Relaxed point defects in GeRaSi5N8 (Pmn21)

Each is one defect in a periodic cell, named by the atoms that it adds and removes. Nearby atoms may have rearranged, and its site needn't be the most stable one. Unless it was free, the lattice is the bulk crystal's, which may come from another functional.

Al in place of one Si atom (AlGe8N64Ra8Si39, charge +1), loosely relaxed in r2SCAN:
120
Lattice="0 7.0046 -9.2529 0 7.0046 9.2529 11.5474 7.0046 0" pbc="T T T"
Ge 0.004 6.852 -9
N 1.508 7.678 -7.819
Si 4.333 9.411 -7.568
N 2.888 9.963 -6.789
N 5.777 9.859 -6.699
N 8.657 12.808 -6.011
Ra 0.005 6.11 -5.901
Si 2.89 11.114 -5.507
Si 8.654 11.112 -5.491
Si 0.005 9.885 -4.894
Si 5.772 9.898 -4.925
N 1.453 10.882 -4.551
N 4.336 10.89 -4.546
N 7.21 10.886 -4.532
N 10.108 10.865 -4.544
Ge 2.889 7.121 -4.38
Ge 8.67 14.126 -4.38
N 0.006 8.42 -4.156
N 5.762 8.413 -4.242
N 1.411 6.274 -3.211
N 4.384 6.31 -3.178
N 4.388 13.318 -3.198
N 7.175 13.314 -3.178
N 10.148 13.279 -3.21
Si 1.452 4.578 -2.953
Si 5.781 7.369 -2.966
Si 1.447 11.622 -2.953
Si 10.106 11.583 -2.953
Si 5.778 14.373 -2.966
Si 0.006 7.293 -2.948
Si 4.334 11.614 -2.947
Si 7.221 11.61 -2.939
N 0.005 4.029 -2.152
N 5.779 11.043 -2.159
N 0.005 11.102 -2.222
N 2.891 4.112 -2.082
N 2.898 11.149 -2.081
N 8.667 11.117 -2.083
N 0.005 1.168 -1.382
N 5.795 8.19 -1.36
N 5.763 15.195 -1.36
Ra 8.672 7.897 -1.293
N 0.006 7.996 -1.314
Ra 2.896 7.966 -1.331
Ra 8.663 14.971 -1.332
Si 0.005 2.862 -0.877
Al 0.004 9.92 -0.859
Si 5.798 9.905 -0.867
Si 2.857 4.094 -0.317
Si 2.922 11.115 -0.301
Si 8.7 11.098 -0.318
Si 8.636 18.119 -0.3
N 1.439 3.101 0.091
N 4.316 3.157 0.097
N 1.548 10.138 0.126
N 4.369 10.135 0.095
N 10.119 10.105 0.091
N 7.242 10.16 0.097
N 7.189 17.14 0.095
N 10.007 17.141 0.128
N 2.73 5.622 0.32
N 8.59 5.622 0.345
Ge 5.778 6.892 0.252
Ge 0.007 7.029 0.328
N 2.97 12.626 0.345
N 8.825 12.625 0.32
Ge 5.78 13.898 0.252
N 4.254 7.691 1.408
N 7.258 7.707 1.429
N 10.051 7.679 1.433
N 4.3 14.712 1.429
N 7.304 14.695 1.409
N 1.481 7.714 1.45
N 10.078 14.716 1.451
Si 2.863 6.636 1.645
Si 8.694 13.64 1.645
Si 1.446 2.375 1.692
Si 8.646 6.634 1.652
Si 1.47 9.448 1.689
Si 4.339 9.399 1.684
Si 7.224 9.41 1.685
Si 10.112 9.38 1.692
Si 2.912 13.638 1.653
Si 7.219 16.403 1.684
Si 10.088 16.451 1.69
N 0.006 9.892 2.54
N 2.916 9.947 2.503
N 8.669 9.962 2.464
N 8.643 16.951 2.504
N 0.005 2.82 2.574
N 5.781 9.859 2.555
N 2.891 5.805 3.22
N 2.901 12.807 3.242
N 8.668 12.81 3.22
Ra 0.006 6.08 3.374
Ra 5.773 6.121 3.355
Ra 5.785 13.126 3.355
Si 8.667 11.114 3.746
Si 2.904 11.112 3.762
Si 0.005 9.892 4.31
Si 5.785 9.899 4.329
N 1.45 10.865 4.708
N 4.347 10.887 4.721
N 7.222 10.89 4.707
N 10.104 10.881 4.702
Ge 2.896 7.151 4.865
Ge 8.663 14.156 4.865
N 0.006 8.402 4.979
N 5.797 8.413 5.011
N 1.413 6.326 6.031
N 10.144 13.33 6.031
N 7.17 13.318 6.056
Si 0.005 7.369 6.266
Si 4.337 11.61 6.314
Si 7.225 11.614 6.307
Si 10.111 11.622 6.299
N 5.78 11.044 7.094
N 8.66 11.149 7.172
Ra 2.886 7.897 7.961
Si 5.76 9.905 8.386

Al in place of one Si atom (AlGe8N64Ra8Si39, atomic moments summing to 0.7 μB), loosely relaxed in r2SCAN:
120
Lattice="0 7.0046 -9.2529 0 7.0046 9.2529 11.5474 7.0046 0" pbc="T T T"
Ge -0.001 6.845 -9
N 1.499 7.682 -7.809
Si 4.328 9.408 -7.568
N 2.884 9.966 -6.787
N 5.771 9.866 -6.698
N 8.653 12.807 -6.007
Ra 0 6.113 -5.894
Si 2.885 11.121 -5.507
Si 8.649 11.114 -5.49
Si 0 9.886 -4.892
Si 5.767 9.901 -4.924
N 1.448 10.885 -4.55
N 4.33 10.894 -4.544
N 7.206 10.889 -4.53
N 10.102 10.869 -4.541
Ge 2.884 7.128 -4.374
Ge 8.665 14.134 -4.374
N 0 8.418 -4.164
N 5.756 8.414 -4.247
N 1.403 6.279 -3.203
N 4.378 6.311 -3.174
N 4.383 13.321 -3.193
N 7.169 13.316 -3.174
N 10.144 13.283 -3.203
Si 5.774 7.375 -2.965
Si 1.441 11.626 -2.952
Si 5.773 14.38 -2.965
Si 1.448 4.583 -2.948
Si 0 7.303 -2.944
Si 4.327 11.617 -2.944
Si 7.215 11.613 -2.936
Si 10.099 11.587 -2.948
N 5.772 11.046 -2.158
N 0 11.105 -2.221
N 0 4.031 -2.15
N 2.887 4.115 -2.077
N 8.66 11.12 -2.077
N 2.891 11.151 -2.078
N 0 1.173 -1.384
N 5.79 8.2 -1.367
N 5.756 15.204 -1.367
Ra 8.665 7.889 -1.286
N 0 8.019 -1.317
Ra 2.894 7.95 -1.308
Ra 8.653 14.954 -1.309
Si 0 2.863 -0.874
Al -0.001 9.921 -0.86
Si 5.79 9.904 -0.866
Si 2.856 4.105 -0.307
Si 2.911 11.121 -0.294
Si 8.69 11.11 -0.307
Si 8.636 18.126 -0.294
N 1.435 3.103 0.093
N 4.311 3.152 0.097
N 1.542 10.133 0.128
N 4.362 10.139 0.098
N 10.111 10.107 0.093
N 7.236 10.156 0.097
N 7.185 17.143 0.098
N 10.005 17.137 0.128
Ge 5.773 6.869 0.247
Ge 5.774 13.873 0.247
N 2.743 5.618 0.335
Ge 0.001 7.039 0.325
N 8.804 12.623 0.334
N 8.604 5.621 0.352
N 2.943 12.626 0.352
N 4.253 7.692 1.421
N 7.256 7.706 1.438
N 10.048 7.682 1.444
N 4.291 14.71 1.438
N 7.294 14.696 1.421
N 1.469 7.711 1.462
N 10.078 14.715 1.461
Si 2.861 6.633 1.645
Si 8.686 13.638 1.645
Si 1.441 2.379 1.694
Si 8.645 6.632 1.654
Si 1.463 9.445 1.689
Si 4.335 9.397 1.684
Si 7.219 9.408 1.685
Si 10.106 9.384 1.694
Si 2.902 13.636 1.654
Si 7.212 16.401 1.685
Si 10.084 16.449 1.689
N 0 9.898 2.542
N 2.909 9.946 2.504
N 8.663 9.966 2.466
N 8.638 16.95 2.504
N 0 2.831 2.575
N 5.776 9.866 2.554
N 2.885 5.81 3.227
N 2.894 12.807 3.246
N 8.662 12.814 3.227
Ra 0 6.079 3.367
Ra 5.767 6.123 3.355
Ra 5.78 13.127 3.355
Si 8.662 11.121 3.746
Si 2.898 11.114 3.763
Si 0 9.895 4.311
Si 5.78 9.901 4.328
N 1.445 10.869 4.712
N 4.341 10.889 4.723
N 7.216 10.894 4.709
N 10.099 10.885 4.703
Ge 2.89 7.161 4.87
Ge 8.656 14.167 4.87
N 0.001 8.406 4.979
N 5.792 8.415 5.006
N 1.407 6.328 6.034
N 10.139 13.333 6.034
N 7.164 13.321 6.06
Si 0 7.372 6.266
Si 4.332 11.612 6.317
Si 7.219 11.617 6.309
Si 10.106 11.626 6.301
N 5.775 11.045 7.095
N 8.656 11.151 7.175
Ra 2.882 7.889 7.968
Si 5.757 9.904 8.387

Al in place of one Si atom (AlGe8N64Ra8Si39, charge -1), loosely relaxed in r2SCAN:
120
Lattice="0 7.0046 -9.2529 0 7.0046 9.2529 11.5474 7.0046 0" pbc="T T T"
Ge -0.001 6.853 -8.997
N 1.499 7.7 -7.811
Si 4.326 9.408 -7.566
N 2.885 9.979 -6.785
N 5.764 9.884 -6.696
N 8.658 12.81 -6.004
Ra 11.544 13.111 -5.929
Si 2.888 11.131 -5.5
Si 8.654 11.113 -5.497
Si 0 9.895 -4.898
Si 5.768 9.903 -4.923
N 1.45 10.891 -4.546
N 4.333 10.893 -4.536
N 7.209 10.89 -4.531
N 10.103 10.87 -4.543
Ge 2.877 7.136 -4.372
Ge 8.67 14.143 -4.37
N 5.761 8.413 -4.251
N 0.002 8.403 -4.22
N 1.4 6.283 -3.218
N 4.377 6.313 -3.179
N 4.39 13.322 -3.189
N 7.17 13.316 -3.181
N 10.148 13.287 -3.22
Si -0.001 7.332 -2.95
Si 5.768 7.378 -2.965
Si 10.101 11.592 -2.95
Si 5.78 14.382 -2.965
Si 1.446 4.588 -2.95
Si 1.434 11.627 -2.945
Si 4.329 11.62 -2.937
Si 7.217 11.615 -2.937
N 0 4.03 -2.16
N 5.776 11.046 -2.155
N 0 11.104 -2.208
N 2.886 4.124 -2.075
N 8.66 11.127 -2.076
N 2.89 11.159 -2.074
N 0 1.186 -1.377
N 5.78 8.199 -1.372
N 5.766 15.205 -1.373
Ra 2.877 7.935 -1.271
Ra 8.659 7.883 -1.293
N -0.001 8.039 -1.348
Ra 8.667 14.932 -1.292
Si 0.001 2.883 -0.87
Si 5.782 9.896 -0.868
Al 11.545 16.884 -0.866
Si 2.883 4.114 -0.299
Si 2.898 11.118 -0.287
Si 8.665 11.118 -0.3
Si 8.648 18.126 -0.291
N 1.443 3.122 0.093
N 4.318 3.122 0.087
N 1.539 10.122 0.127
N 4.361 10.148 0.1
N 7.232 10.125 0.087
N 10.105 10.126 0.093
N 10.003 17.126 0.13
N 7.188 17.152 0.101
Ge 0 6.809 0.252
Ge 5.768 6.864 0.255
Ge 5.778 13.868 0.253
N 2.898 5.607 0.363
N 8.623 5.624 0.359
N 2.925 12.628 0.356
N 8.647 12.611 0.363
N 4.288 7.704 1.438
N 10.05 7.7 1.442
N 7.259 14.709 1.437
N 1.499 7.694 1.457
N 7.265 7.707 1.451
N 4.283 14.712 1.45
N 10.045 14.697 1.455
Si 1.441 2.397 1.694
Si 2.887 6.646 1.652
Si 8.653 6.638 1.658
Si 1.464 9.404 1.681
Si 4.338 9.407 1.687
Si 7.221 9.408 1.688
Si 10.107 9.402 1.693
Si 2.896 13.642 1.655
Si 8.657 13.648 1.653
Si 7.207 16.412 1.689
Si 10.085 16.407 1.683
N 0.001 9.874 2.542
N 2.909 9.95 2.502
N 8.663 9.978 2.467
N 8.638 16.955 2.499
N 0 2.859 2.568
N 5.781 9.883 2.555
N 2.898 5.819 3.246
N 2.89 12.811 3.246
N 8.65 12.822 3.247
Ra 0.002 6.118 3.316
Ra 5.775 6.125 3.347
Ra 5.778 13.127 3.343
Si 2.893 11.114 3.757
Si 8.658 11.129 3.753
Si 0 9.888 4.305
Si 5.778 9.902 4.329
N 1.443 10.871 4.71
N 4.338 10.891 4.722
N 7.213 10.893 4.716
N 10.098 10.89 4.706
Ge 2.886 7.161 4.871
Ge 8.661 14.165 4.871
N 0.001 8.408 4.991
N 5.786 8.414 5.002
N 1.409 6.33 6.045
N 10.139 13.335 6.044
N 7.157 13.321 6.063
Si 0 7.371 6.272
Si 4.33 11.616 6.317
Si 7.218 11.619 6.315
Si 10.113 11.627 6.307
N 5.771 11.047 7.097
N 8.657 11.158 7.176
Ra 2.889 7.884 7.962
Si 5.767 9.897 8.384
